Relaxed structures from a DFT study of interstitial Na at the antiphase boundary on (110) in GaAs (F-43m); after sliding sideways from the ideal structure

They can include metastable forms, forms that only their symmetry keeps from distorting, and reference structures, such as a clean host or a free molecule. Many lattices were held, and may come from another functional. Learned potentials proposed many of the starting structures, and made any amorphous part.

A periodic cell with the fault and a point defect at one site (108 As, 108 Ga and 1 Na atoms, charge +1), relaxed in r2SCAN:
217
Lattice="0 11.3437 0 -12.0318 0 0 0 0 36.1827" pbc="T T T"
As -12.029 4.413 0.946
As -8.018 4.413 0.947
As -4.008 4.413 0.947
As -12.029 10.085 0.946
As -8.018 10.085 0.947
As -4.008 10.084 0.947
Ga -10.024 2.998 0.957
Ga -6.013 2.998 0.958
Ga -2.003 2.998 0.957
Ga -10.024 8.67 0.956
Ga -6.013 8.669 0.958
Ga -2.003 8.67 0.958
Ga -12.03 0.162 2.938
Ga -8.019 0.162 2.939
Ga -4.008 0.161 2.939
Ga -12.03 5.833 2.939
Ga -8.019 5.833 2.939
Ga -4.008 5.833 2.94
As -10.025 1.577 2.969
As -6.013 1.576 2.969
As -2.003 1.576 2.969
As -10.024 7.248 2.966
As -6.014 7.248 2.97
As -2.003 7.248 2.97
As -12.03 4.426 4.94
As -8.019 4.426 4.94
As -4.009 4.427 4.942
As -12.03 10.1 4.94
As -8.019 10.1 4.94
As -4.009 10.099 4.941
Ga -10.025 3.018 4.963
Ga -6.014 3.018 4.962
Ga -2.004 3.018 4.962
Ga -10.025 8.692 4.956
Ga -6.015 8.691 4.962
Ga -2.003 8.691 4.962
As -10.026 1.495 6.931
As -6.014 1.496 6.931
As -2.005 1.496 6.93
As -10.026 7.168 6.921
As -6.016 7.169 6.93
As -2.004 7.169 6.93
Ga -8.02 0.043 7.031
Ga -4.009 0.042 7.032
Ga 0 0.042 7.03
Ga -8.021 5.715 7.029
Ga -4.01 5.718 7.031
Ga 0 5.715 7.029
Ga -8.021 4.211 8.917
Ga -4.011 4.219 8.92
Ga 0 4.21 8.916
Ga -8.018 9.884 8.919
Ga -4.011 9.884 8.921
Ga -0.004 9.883 8.918
As -10.027 2.758 9.031
As -6.013 2.762 9.028
As -2.008 2.762 9.028
As -10.026 8.43 9.017
As -6.015 8.428 9.032
As -2.006 8.428 9.033
Ga -10.028 1.24 10.992
Ga -6.011 1.243 10.986
Ga -2.014 1.243 10.986
As -8.02 5.494 11.02
As -4.012 5.497 11.026
As -0.004 5.493 11.02
Ga -10.028 6.892 10.954
Ga -6.017 6.907 10.991
Ga -2.007 6.907 10.991
As -8.017 11.182 11.014
As -4.012 11.169 11.022
As -0.008 11.182 11.013
As -10.029 8.417 12.905
As -10.029 2.674 13.003
As -6.015 2.676 12.999
As -2.012 2.676 12.999
Ga -8.023 4.087 13.014
Ga -4.013 4.097 13.025
Ga -0.004 4.087 13.014
As -6.018 8.344 12.999
As -2.009 8.344 12.999
Ga -7.994 9.795 13.015
Ga -4.014 9.758 13.014
Ga -0.033 9.795 13.014
Ga -10.031 7.041 14.867
Ga -6.009 1.236 14.988
Ga -2.02 1.235 14.986
Ga -10.031 1.255 15.009
As -8.009 5.511 15.018
As -4.015 5.515 15.03
As -0.022 5.511 15.018
Ga -6.01 6.944 15.02
Ga -2.019 6.945 15.02
As -8.025 11.184 15.036
As -4.015 11.158 15.024
As -0.004 11.183 15.035
As -5.938 2.602 17.043
As -2.095 2.6 17.043
As -10.032 2.652 17.043
Ga -7.882 3.993 17.042
Ga -0.152 3.991 17.042
Ga -4.015 4.128 17.043
Na -10.037 5.532 17.042
As -6.018 8.346 17.042
As -2.011 8.346 17.042
As -10.03 8.378 17.042
Ga -8.009 9.779 17.043
Ga -4.014 9.765 17.043
Ga -0.02 9.779 17.043
Ga -6.008 1.236 19.099
Ga -2.02 1.234 19.098
Ga -10.03 1.254 19.076
As -8.01 5.511 19.066
As -4.015 5.515 19.055
As -0.022 5.51 19.067
Ga -6.011 6.945 19.065
Ga -2.019 6.945 19.065
As -8.023 11.184 19.051
As -4.015 11.158 19.061
As -0.005 11.183 19.051
Ga -10.031 7.04 19.218
As -10.029 2.674 21.081
As -6.014 2.676 21.087
As -2.012 2.676 21.086
Ga -8.023 4.086 21.07
Ga -4.013 4.097 21.06
Ga -0.003 4.086 21.071
As -6.018 8.343 21.087
As -2.008 8.343 21.087
Ga -7.994 9.794 21.071
Ga -4.013 9.757 21.07
Ga -0.032 9.794 21.071
As -10.029 8.416 21.182
Ga -10.028 1.239 23.093
Ga -6.01 1.242 23.099
Ga -2.014 1.242 23.099
As -8.019 5.492 23.064
As -4.011 5.496 23.059
As -0.004 5.493 23.064
Ga -10.027 6.891 23.132
Ga -6.016 6.905 23.094
Ga -2.006 6.905 23.094
As -8.016 11.182 23.071
As -4.012 11.168 23.062
As -0.008 11.182 23.071
As -10.026 2.758 25.054
As -6.013 2.761 25.057
As -2.008 2.761 25.057
As -10.026 8.43 25.068
As -6.015 8.427 25.052
As -2.006 8.428 25.052
Ga -8.02 4.21 25.168
Ga -4.011 4.217 25.165
Ga 0 4.21 25.168
Ga -8.017 9.883 25.166
Ga -4.011 9.884 25.164
Ga -0.003 9.883 25.166
Ga -8.02 0.043 27.053
Ga -4.01 0.042 27.052
Ga 0 0.043 27.053
Ga -8.021 5.715 27.054
Ga -4.01 5.718 27.053
Ga 0 5.715 27.055
As -10.026 1.495 27.153
As -6.014 1.496 27.155
As -2.005 1.496 27.154
As -10.026 7.168 27.164
As -6.016 7.169 27.154
As -2.004 7.169 27.154
Ga -10.025 3.019 29.122
Ga -6.014 3.018 29.123
Ga -2.004 3.019 29.123
As -8.019 4.427 29.143
As -4.009 4.428 29.142
As 0.001 4.427 29.143
Ga -10.025 8.693 29.128
Ga -6.015 8.691 29.122
Ga -2.004 8.692 29.122
As -12.03 10.101 29.144
As -8.019 10.101 29.144
As -4.009 10.099 29.143
Ga -12.03 0.162 31.145
Ga -8.019 0.162 31.145
Ga -4.008 0.161 31.145
As -10.024 1.576 31.116
As -6.013 1.576 31.116
As -2.004 1.576 31.116
Ga -12.03 5.833 31.145
Ga -8.019 5.832 31.145
Ga -4.008 5.833 31.144
As -10.024 7.248 31.118
As -6.014 7.247 31.115
As -2.003 7.248 31.115
Ga -10.024 2.999 33.127
Ga -6.013 2.997 33.127
Ga -2.003 2.999 33.127
As -12.029 4.413 33.137
As -8.018 4.412 33.138
As -4.008 4.413 33.137
Ga -10.024 8.67 33.128
Ga -6.013 8.669 33.127
Ga -2.003 8.67 33.126
As -12.029 10.085 33.137
As -8.018 10.085 33.138
As -4.008 10.084 33.137
Ga -12.029 0.162 35.133
Ga -8.018 0.162 35.133
Ga -4.007 0.161 35.133
As -10.024 1.578 35.134
As -6.013 1.577 35.134
As -2.003 1.578 35.133
Ga -12.029 5.834 35.133
Ga -8.018 5.834 35.133
Ga -4.008 5.834 35.133
As -10.024 7.25 35.134
As -6.013 7.25 35.134
As -2.003 7.25 35.133

A periodic cell with the fault and a point defect at one site (108 As, 108 Ga and 1 Na atoms, charge +1), relaxed in r2SCAN:
217
Lattice="0 11.3437 0 -12.0318 0 0 0 0 36.1827" pbc="T T T"
Ga -10.02 2.997 0.968
Ga -6.01 2.996 0.968
Ga -1.999 2.997 0.968
As -12.025 4.412 0.955
As -8.015 4.411 0.954
As -4.005 4.411 0.954
Ga -10.02 8.669 0.968
Ga -6.01 8.669 0.968
Ga -1.999 8.669 0.968
As -12.025 10.083 0.956
As -8.015 10.083 0.954
As -4.004 10.083 0.954
Ga -12.026 0.16 2.949
Ga -8.016 0.16 2.948
Ga -4.004 0.16 2.948
Ga -12.026 5.832 2.949
Ga -8.015 5.832 2.948
Ga -4.005 5.832 2.948
As -10.02 1.575 2.976
As -6.01 1.574 2.976
As -1.999 1.575 2.976
As -10.02 7.247 2.976
As -6.01 7.247 2.976
As -1.999 7.247 2.976
As -12.027 4.426 4.947
As -8.016 4.426 4.947
As -4.006 4.426 4.947
As -12.027 10.097 4.946
As -8.016 10.098 4.947
As -4.006 10.098 4.947
Ga -10.021 3.018 4.972
Ga -6.011 3.017 4.971
Ga -2 3.018 4.971
Ga -10.021 8.689 4.972
Ga -6.011 8.689 4.971
Ga -2.001 8.689 4.971
As -10.023 1.494 6.935
As -6.012 1.494 6.936
As -2.002 1.494 6.935
As -10.023 7.165 6.935
As -6.012 7.166 6.935
As -2.002 7.165 6.935
Ga -12.028 0.041 7.037
Ga -8.018 0.041 7.039
Ga -4.007 0.041 7.038
Ga -12.028 5.713 7.039
Ga -8.017 5.712 7.038
Ga -4.007 5.712 7.038
Ga -12.03 4.21 8.926
Ga -8.019 4.209 8.926
Ga -4.009 4.209 8.926
Ga -12.03 9.879 8.92
Ga -8.019 9.881 8.925
Ga -4.008 9.881 8.925
As -10.024 2.756 9.034
As -6.014 2.755 9.035
As -2.003 2.756 9.034
As -10.024 8.427 9.035
As -6.014 8.427 9.035
As -2.003 8.427 9.035
Ga -10.027 1.233 10.991
Ga -6.016 1.231 10.993
Ga -2.006 1.233 10.991
As -8.021 5.496 11.023
As -4.011 5.496 11.023
As 0 5.497 11.024
Ga -10.026 6.905 10.994
Ga -6.016 6.905 10.994
Ga -2.006 6.905 10.994
As -8.022 11.167 11.023
As -4.01 11.167 11.023
As 0 11.168 11.016
As -10.029 2.678 12.992
As -6.018 2.674 12.995
As -2.007 2.678 12.992
Ga -8.021 4.09 13.016
Ga -4.015 4.09 13.016
Ga -0.002 4.093 13.019
As -10.028 8.347 12.997
As -6.018 8.35 12.995
As -2.008 8.347 12.997
Ga -8.023 9.764 13.018
Ga -4.013 9.764 13.018
Ga -0.002 9.761 13.006
Ga -10.025 1.259 14.994
Ga -6.02 1.26 15.003
Ga -2.014 1.259 14.994
As -8.019 5.51 15.017
As -4.021 5.51 15.017
As -0.004 5.512 15.023
Ga -10.024 6.92 14.997
Ga -6.02 6.932 15
Ga -2.016 6.92 14.997
As -8.024 11.187 15.018
As -4.016 11.188 15.018
As -0.004 11.19 15.001
Ga -0.005 9.707 16.933
As -10.026 2.69 17.004
As -6.021 2.676 17.023
As -2.016 2.691 17.004
Ga -8.016 4.103 17.015
Ga -4.026 4.104 17.015
Ga -0.005 4.101 17.019
As -10.015 8.336 17.015
As -2.027 8.336 17.015
As -6.021 8.355 17.013
Ga -8.022 9.772 17.009
Ga -4.021 9.772 17.009
As -0.006 11.118 18.941
Ga -9.978 1.266 18.986
Ga -6.022 1.271 19.033
Ga -2.067 1.267 18.985
As -8.016 5.53 19.015
As -4.029 5.531 19.015
As -0.006 5.531 19.016
Ga -10.026 6.937 19.035
Ga -2.018 6.937 19.035
Ga -6.022 6.961 19.029
As -8.009 11.174 19.028
As -4.035 11.174 19.027
Ga -7.948 4.172 21.04
Ga -4.097 4.173 21.04
Ga -0.006 4.179 21.041
Ga -0.005 9.69 21.041
Ga -8.023 9.774 21.039
Ga -4.02 9.773 21.039
Na -0.01 1.253 21.059
As -9.939 2.748 21.071
As -6.022 2.67 21.068
As -2.106 2.749 21.071
As -10.012 8.331 21.067
As -2.031 8.331 21.067
As -6.022 8.353 21.066
Ga -9.978 1.236 23.139
Ga -6.021 1.245 23.089
Ga -2.064 1.237 23.14
As -8.013 5.514 23.071
As -4.028 5.514 23.071
As -0.005 5.514 23.071
Ga -10.024 6.914 23.087
Ga -6.021 6.939 23.092
Ga -2.017 6.914 23.087
As -8.007 11.153 23.058
As -4.034 11.153 23.059
As -0.005 11.092 23.152
As -10.023 2.767 25.071
As -6.019 2.754 25.055
As -2.014 2.768 25.071
As -10.016 8.414 25.066
As -6.019 8.435 25.066
As -2.022 8.414 25.066
Ga -8.012 4.219 25.168
Ga -4.025 4.219 25.168
Ga -0.003 4.216 25.166
Ga -8.021 9.888 25.175
Ga -4.017 9.888 25.175
Ga -0.003 9.823 25.26
Ga -8.022 0.044 27.063
Ga -4.012 0.044 27.063
Ga -0.001 0.051 27.088
Ga -8.017 5.71 27.065
Ga -4.017 5.71 27.065
Ga -0.001 5.71 27.062
As -10.026 1.499 27.168
As -6.017 1.497 27.16
As -2.009 1.499 27.168
As -10.023 7.158 27.168
As -6.017 7.169 27.163
As -2.011 7.158 27.168
Ga -10.026 3.02 29.139
Ga -6.015 3.014 29.135
Ga -2.004 3.019 29.139
Ga -10.023 8.688 29.134
Ga -6.015 8.69 29.133
Ga -2.006 8.688 29.134
As -8.018 4.424 29.153
As -4.011 4.424 29.153
As 0.001 4.427 29.153
As -8.02 10.099 29.15
As -4.009 10.099 29.15
As 0.001 10.096 29.166
As -10.023 1.574 31.127
As -6.013 1.572 31.124
As -2.002 1.574 31.127
As -10.023 7.246 31.125
As -6.013 7.247 31.123
As -2.003 7.246 31.125
Ga -12.029 0.16 31.166
Ga -8.019 0.158 31.155
Ga -4.007 0.158 31.155
Ga -12.029 5.833 31.156
Ga -8.017 5.831 31.155
Ga -4.008 5.831 31.155
Ga -10.022 2.998 33.139
Ga -6.011 2.995 33.137
Ga -2.001 2.998 33.139
As -12.027 4.412 33.146
As -8.016 4.411 33.145
As -4.007 4.411 33.146
Ga -10.021 8.668 33.139
Ga -6.011 8.667 33.137
Ga -2.002 8.668 33.139
As -8.016 10.082 33.146
As -4.006 10.083 33.146
As -12.027 10.082 33.152
Ga -12.026 0.161 35.147
Ga -8.016 0.161 35.143
Ga -4.005 0.161 35.143
As -10.021 1.577 35.142
As -6.01 1.576 35.141
As -2 1.577 35.142
Ga -12.026 5.833 35.144
Ga -8.016 5.832 35.143
Ga -4.006 5.832 35.143
As -10.021 7.248 35.142
As -6.01 7.248 35.142
As -2 7.248 35.142

A periodic cell with the fault and a point defect at one site (108 As, 108 Ga and 1 Na atoms, charge +1), relaxed in r2SCAN:
217
Lattice="0 11.3437 0 -12.0318 0 0 0 0 36.1827" pbc="T T T"
Ga -10.026 2.885 0.8
As -8.007 4.417 0.93
As -4.011 4.413 0.937
As -0.015 4.417 0.929
Ga -10.027 8.673 0.94
Ga -6.006 8.691 0.919
Ga -2.016 8.693 0.919
As -8.021 10.089 0.943
As -4.011 10.113 0.932
As -0.001 10.089 0.942
Ga -6.007 2.984 0.953
Ga -2.014 2.984 0.952
Ga -8.007 0.149 2.95
Ga -0.014 0.15 2.949
Ga -4.01 0.162 2.949
Ga -4.011 5.8 2.948
As -10.027 1.552 2.978
As -6.015 1.581 2.977
As -2.006 1.581 2.976
Na -10.032 4.402 2.968
Ga -7.878 5.936 2.953
Ga -0.146 5.938 2.952
As -10.027 7.277 2.978
As -5.933 7.326 2.978
As -2.09 7.328 2.978
Ga -6.006 3.007 4.987
Ga -2.017 3.007 4.987
As -8.005 4.433 4.98
As -4.011 4.431 4.966
As -0.018 4.433 4.98
Ga -10.027 8.695 5.003
Ga -6.005 8.715 5.023
Ga -2.015 8.716 5.023
As -8.021 10.105 4.963
As -4.011 10.13 4.972
As 0 10.106 4.963
Ga -10.027 2.908 5.149
As -6.012 1.506 6.964
As -2.009 1.506 6.964
As -10.027 7.172 6.961
As -6.013 7.172 6.965
As -2.009 7.172 6.964
Ga -7.981 0.012 7.082
Ga -0.04 0.013 7.082
Ga -4.011 0.051 7.081
As -10.026 1.424 7.058
Ga -8.02 5.721 7.084
Ga -4.011 5.713 7.071
Ga -0.001 5.721 7.084
Ga -8.016 4.215 8.972
Ga -4.011 4.215 8.965
Ga -0.005 4.214 8.972
Ga -8.011 9.869 8.979
Ga -4.01 9.887 8.968
Ga -0.01 9.869 8.978
As -10.026 2.766 9.101
As -6.015 2.76 9.069
As -2.006 2.759 9.068
As -10.026 8.429 9.066
As -6.007 8.421 9.073
As -2.013 8.422 9.073
Ga -6.015 1.236 11.039
Ga -2.006 1.235 11.039
Ga -10.027 6.908 11.039
Ga -6.012 6.902 11.044
Ga -2.009 6.902 11.043
Ga -10.026 1.231 11.059
As -8.022 5.5 11.062
As -4.011 5.492 11.06
As 0 5.499 11.061
As -8.02 11.169 11.059
As -4.01 11.17 11.058
As -0.001 11.169 11.059
As -10.027 2.678 13.042
As -6.017 2.676 13.032
As -2.005 2.676 13.032
As -6.015 8.349 13.032
As -2.006 8.349 13.032
As -10.027 8.35 13.031
Ga -8.021 4.092 13.064
Ga -4.011 4.089 13.064
Ga -0.001 4.093 13.064
Ga -8.021 9.763 13.063
Ga -4.011 9.765 13.063
Ga -0.001 9.764 13.063
Ga -6.017 1.254 15.045
Ga -2.005 1.255 15.046
Ga -10.027 6.928 15.045
Ga -6.016 6.927 15.045
Ga -2.006 6.927 15.046
Ga -10.027 1.254 15.052
As -8.022 5.513 15.054
As -4.011 5.511 15.053
As -0.001 5.513 15.054
As -8.022 11.183 15.054
As -4.011 11.184 15.054
As 0 11.183 15.054
As -6.016 2.676 17.049
As -2.005 2.676 17.05
As -10.027 8.347 17.05
As -6.016 8.347 17.049
As -2.006 8.347 17.05
As -10.027 2.676 17.053
Ga -8.021 4.092 17.053
Ga -4.011 4.091 17.052
Ga 0 4.092 17.052
Ga -8.021 9.762 17.053
Ga -4.011 9.763 17.052
Ga -0.001 9.762 17.052
As -8.021 5.513 19.045
As -4.011 5.512 19.045
As 0 5.513 19.045
As -8.021 11.184 19.045
As -4.011 11.185 19.045
As 0 11.184 19.045
Ga -10.027 1.255 19.06
Ga -6.016 1.256 19.058
Ga -2.005 1.255 19.059
Ga -10.027 6.927 19.059
Ga -6.016 6.927 19.058
Ga -2.006 6.927 19.059
Ga -8.021 4.093 21.04
Ga -4.011 4.092 21.04
Ga 0 4.093 21.04
Ga -8.021 9.764 21.04
Ga -4.011 9.765 21.04
Ga 0 9.764 21.04
As -10.026 2.678 21.067
As -6.016 2.677 21.067
As -2.005 2.678 21.067
As -10.026 8.35 21.067
As -6.016 8.349 21.067
As -2.006 8.35 21.067
As -8.021 5.499 23.039
As -4.01 5.498 23.039
As 0 5.499 23.039
As -8.021 11.17 23.039
As -4.01 11.171 23.039
As 0 11.171 23.039
Ga -10.026 1.235 23.061
Ga -6.016 1.235 23.062
Ga -2.005 1.236 23.063
Ga -10.026 6.907 23.063
Ga -6.015 6.907 23.062
Ga -2.005 6.907 23.062
As -10.026 2.76 25.024
As -6.015 2.759 25.027
As -2.005 2.759 25.028
As -10.026 8.43 25.028
As -6.015 8.43 25.027
As -2.005 8.43 25.027
Ga -8.02 4.212 25.131
Ga -4.01 4.212 25.132
Ga 0.001 4.212 25.131
Ga -8.02 9.883 25.131
Ga -4.01 9.884 25.132
Ga 0 9.883 25.131
Ga -8.02 0.043 27.018
Ga -4.01 0.044 27.019
Ga 0 0.043 27.018
Ga -8.02 5.716 27.019
Ga -4.01 5.715 27.019
Ga 0 5.716 27.019
As -10.026 1.497 27.122
As -6.015 1.497 27.127
As -2.004 1.497 27.128
As -10.026 7.17 27.129
As -6.015 7.17 27.128
As -2.005 7.169 27.128
Ga -10.026 3.021 29.077
Ga -6.016 3.019 29.087
Ga -2.004 3.019 29.088
As -8.02 4.429 29.116
As -4.01 4.426 29.116
As 0 4.429 29.117
Ga -10.026 8.693 29.088
Ga -6.014 8.692 29.087
Ga -2.006 8.692 29.087
As -8.02 10.1 29.116
As -4.01 10.102 29.117
As 0 10.101 29.116
Ga -8.018 0.161 31.111
Ga -4.01 0.161 31.114
Ga -0.003 0.161 31.111
As -10.026 1.574 31.074
As -6.015 1.578 31.092
As -2.006 1.579 31.092
Ga -8.02 5.836 31.11
Ga -4.01 5.828 31.112
Ga 0 5.836 31.11
As -10.026 7.25 31.091
As -6.012 7.246 31.087
As -2.008 7.246 31.087
Ga -10.026 3.013 33.058
Ga -6.015 2.998 33.096
Ga -2.006 2.999 33.096
As -8.018 4.418 33.114
As -4.011 4.415 33.119
As -0.002 4.418 33.115
Ga -10.026 8.666 33.098
Ga -6.009 8.662 33.092
Ga -2.012 8.663 33.092
As -8.014 10.074 33.107
As -4.011 10.087 33.117
As -0.006 10.074 33.107
As -10.027 1.512 35.02
Ga -7.991 0.133 35.103
Ga -0.03 0.133 35.103
Ga -4.011 0.17 35.104
As -6.016 1.585 35.115
As -2.006 1.585 35.115
Ga -8.02 5.839 35.106
Ga -4.011 5.83 35.114
Ga -0.001 5.84 35.105
As -10.026 7.253 35.12
As -6.013 7.251 35.116
As -2.009 7.252 35.116

A periodic cell with the fault and a point defect at one site (108 As, 108 Ga and 1 Na atoms, charge +1), relaxed in r2SCAN:
217
Lattice="0 11.3437 0 -12.0318 0 0 0 0 36.1827" pbc="T T T"
Ga -10.027 3.06 0.846
Ga -6.012 2.988 0.931
Ga -2.011 2.989 0.931
As -8.003 4.426 0.923
As -4.011 4.405 0.922
As -0.019 4.426 0.922
Ga -10.027 8.663 0.938
Ga -6.007 8.661 0.935
Ga -2.017 8.66 0.935
As -8.017 10.073 0.914
As -4.011 10.086 0.93
As -0.006 10.072 0.912
Ga -7.975 0.15 2.888
Ga -4.012 0.147 2.929
Ga -0.054 0.148 2.886
As -10.029 1.648 2.865
Ga -8.014 5.825 2.93
Ga -4.012 5.801 2.924
Ga -0.008 5.826 2.929
As -10.027 7.23 2.947
As -6.004 7.233 2.949
As -2.019 7.232 2.948
As -6.002 1.584 2.963
As -2.023 1.585 2.963
As -4.012 4.426 4.95
Na -10.04 0.178 4.978
Ga -6.011 3.009 4.976
Ga -2.011 3.011 4.976
Ga -10.027 3.097 4.977
As -7.999 4.446 4.951
As -0.022 4.447 4.95
Ga -10.031 8.597 4.976
Ga -5.939 8.613 4.977
Ga -2.092 8.608 4.977
As -7.937 10.024 4.95
As -0.096 10.019 4.951
As -4.014 10.108 4.954
As -6.002 1.506 6.956
As -2.022 1.507 6.956
As -10.027 7.142 6.971
As -6.007 7.149 6.97
As -2.018 7.146 6.97
Ga -7.976 0.038 7.109
Ga -4.012 0.031 7.071
Ga -0.051 0.037 7.111
As -10.028 1.596 7.093
Ga -8.014 5.7 7.069
Ga -4.013 5.679 7.071
Ga -0.009 5.7 7.069
Ga -7.996 4.232 8.984
Ga -4.012 4.202 8.973
Ga -0.027 4.232 8.984
Ga -8.017 9.868 8.982
Ga -4.011 9.883 8.966
Ga -0.006 9.866 8.982
As -6.015 2.748 9.073
As -2.009 2.749 9.072
As -10.027 8.423 9.062
As -6.008 8.421 9.066
As -2.014 8.42 9.066
As -10.028 2.82 9.173
Ga -6.015 1.23 11.045
Ga -2.007 1.23 11.044
Ga -10.028 6.911 11.044
Ga -6.008 6.913 11.049
Ga -2.015 6.912 11.049
Ga -10.027 1.222 11.083
As -8.015 5.512 11.072
As -4.012 5.494 11.06
As -0.008 5.511 11.071
As -8.02 11.164 11.066
As -4.011 11.165 11.059
As -0.002 11.163 11.066
As -6.016 2.676 13.034
As -2.006 2.676 13.033
As -10.027 8.35 13.037
As -6.013 8.353 13.04
As -2.009 8.352 13.039
As -10.027 2.682 13.054
Ga -8.018 4.095 13.07
Ga -4.011 4.092 13.066
Ga -0.004 4.095 13.07
Ga -8.021 9.763 13.073
Ga -4.011 9.769 13.071
Ga -0.001 9.762 13.073
Ga -10.026 1.257 15.064
Ga -6.016 1.258 15.052
Ga -2.005 1.258 15.052
As -8.02 5.514 15.06
As -4.01 5.511 15.057
As -0.001 5.514 15.059
Ga -10.026 6.927 15.052
Ga -6.014 6.928 15.052
Ga -2.007 6.929 15.052
As -8.021 11.186 15.06
As -4.01 11.189 15.059
As 0 11.186 15.06
As -10.026 2.679 17.062
As -6.016 2.678 17.055
As -2.005 2.678 17.054
Ga -8.02 4.094 17.06
Ga -4.01 4.093 17.058
Ga 0 4.094 17.059
As -10.026 8.349 17.054
As -6.015 8.349 17.055
As -2.006 8.35 17.054
Ga -8.02 9.764 17.059
Ga -4.01 9.766 17.058
Ga 0 9.765 17.058
As -4.01 5.515 19.049
As -4.01 11.187 19.05
Ga -10.026 1.257 19.068
Ga -6.015 1.258 19.066
Ga -2.004 1.257 19.064
As -8.02 5.516 19.051
As 0.001 5.515 19.05
Ga -10.026 6.93 19.064
Ga -6.014 6.93 19.066
Ga -2.005 6.93 19.065
As -8.02 11.186 19.05
As 0.001 11.186 19.05
Ga -8.02 4.095 21.046
Ga -4.009 4.094 21.045
Ga 0.001 4.095 21.046
Ga -8.02 9.766 21.045
Ga -4.009 9.767 21.045
Ga 0.001 9.766 21.046
As -10.025 2.68 21.073
As -6.015 2.68 21.072
As -2.004 2.68 21.071
As -10.025 8.351 21.071
As -6.014 8.352 21.072
As -2.005 8.352 21.072
As -8.02 5.501 23.043
As -4.009 5.5 23.043
As 0.001 5.502 23.043
As -8.02 11.172 23.043
As -4.009 11.173 23.043
As 0.001 11.173 23.043
Ga -10.025 1.237 23.069
Ga -6.015 1.237 23.068
Ga -2.004 1.238 23.068
Ga -10.025 6.909 23.068
Ga -6.015 6.909 23.068
Ga -2.005 6.909 23.069
As -10.025 2.762 25.03
As -6.015 2.761 25.031
As -2.004 2.761 25.031
As -10.025 8.433 25.031
As -6.014 8.433 25.031
As -2.005 8.433 25.031
Ga -8.019 4.215 25.137
Ga -4.009 4.214 25.136
Ga 0.001 4.214 25.136
Ga -8.019 9.887 25.136
Ga -4.01 9.887 25.137
Ga 0.001 9.886 25.136
Ga -8.02 0.048 27.022
Ga -4.01 0.047 27.023
Ga 0.001 0.047 27.022
Ga -8.02 5.72 27.022
Ga -4.01 5.719 27.022
Ga 0.001 5.719 27.022
As -10.026 1.501 27.129
As -6.015 1.501 27.131
As -2.004 1.5 27.131
As -10.025 7.172 27.131
As -6.014 7.173 27.131
As -2.005 7.172 27.131
Ga -10.025 3.025 29.086
Ga -6.015 3.024 29.09
Ga -2.004 3.024 29.09
As -8.02 4.433 29.118
As -4.01 4.432 29.119
As 0.001 4.433 29.119
Ga -10.025 8.695 29.091
Ga -6.014 8.695 29.091
Ga -2.005 8.695 29.091
As -8.02 10.103 29.118
As -4.01 10.105 29.119
As 0.001 10.103 29.118
Ga -8.02 0.165 31.111
Ga -4.01 0.168 31.113
Ga 0 0.165 31.112
As -10.026 1.58 31.083
As -6.016 1.581 31.091
As -2.004 1.581 31.091
Ga -8.02 5.837 31.114
Ga -4.01 5.836 31.114
Ga 0 5.838 31.114
As -10.026 7.252 31.092
As -6.015 7.252 31.091
As -2.005 7.252 31.091
Ga -10.026 3.003 33.081
Ga -6.016 3 33.096
Ga -2.005 3.001 33.095
As -8.02 4.417 33.114
As -4.011 4.414 33.113
As 0 4.418 33.114
Ga -10.026 8.672 33.097
Ga -6.013 8.674 33.094
Ga -2.008 8.675 33.094
As -8.021 10.086 33.11
As -4.011 10.09 33.112
As 0 10.086 33.11
Ga -8.016 0.16 35.099
Ga -4.011 0.159 35.106
Ga -0.006 0.162 35.098
As -10.026 1.574 35.089
As -6.015 1.576 35.11
As -2.007 1.577 35.11
Ga -8.014 5.843 35.101
Ga -4.011 5.83 35.104
Ga -0.007 5.844 35.1
As -10.026 7.252 35.113
As -6.01 7.254 35.108
As -2.012 7.254 35.108
